Relaxed crystal structures

PbCrO4 (I41/a), relaxed in r2SCAN:
{"group": "I4_1/a", "origin": 2, "cell": {"a": 5.205, "c": 12.377}, "sites": [["Pb", "4a", 0, 0.25, 0.125], ["Cr", "4b", 0, 0.25, 0.625], ["O", "16f", 0.1116, -0.0121, 0.3009]]}

SnWO4 (I41/a), relaxed in r2SCAN:
{"group": "I4_1/a", "origin": 2, "cell": {"a": 5.415, "c": 11.783}, "sites": [["Sn", "4a", 0, 0.25, 0.125], ["W", "4b", 0, 0.25, 0.625], ["O", "16f", 0.1458, -0.0157, 0.2913]]}

GePoO4 (I41/a), relaxed in r2SCAN:
{"group": "I4_1/a", "origin": 2, "cell": {"a": 5.035, "c": 11.176}, "sites": [["Po", "4a", 0, 0.25, 0.125], ["Ge", "4b", 0, 0.25, 0.625], ["O", "16f", 0.1589, 0.008, 0.2942]]}
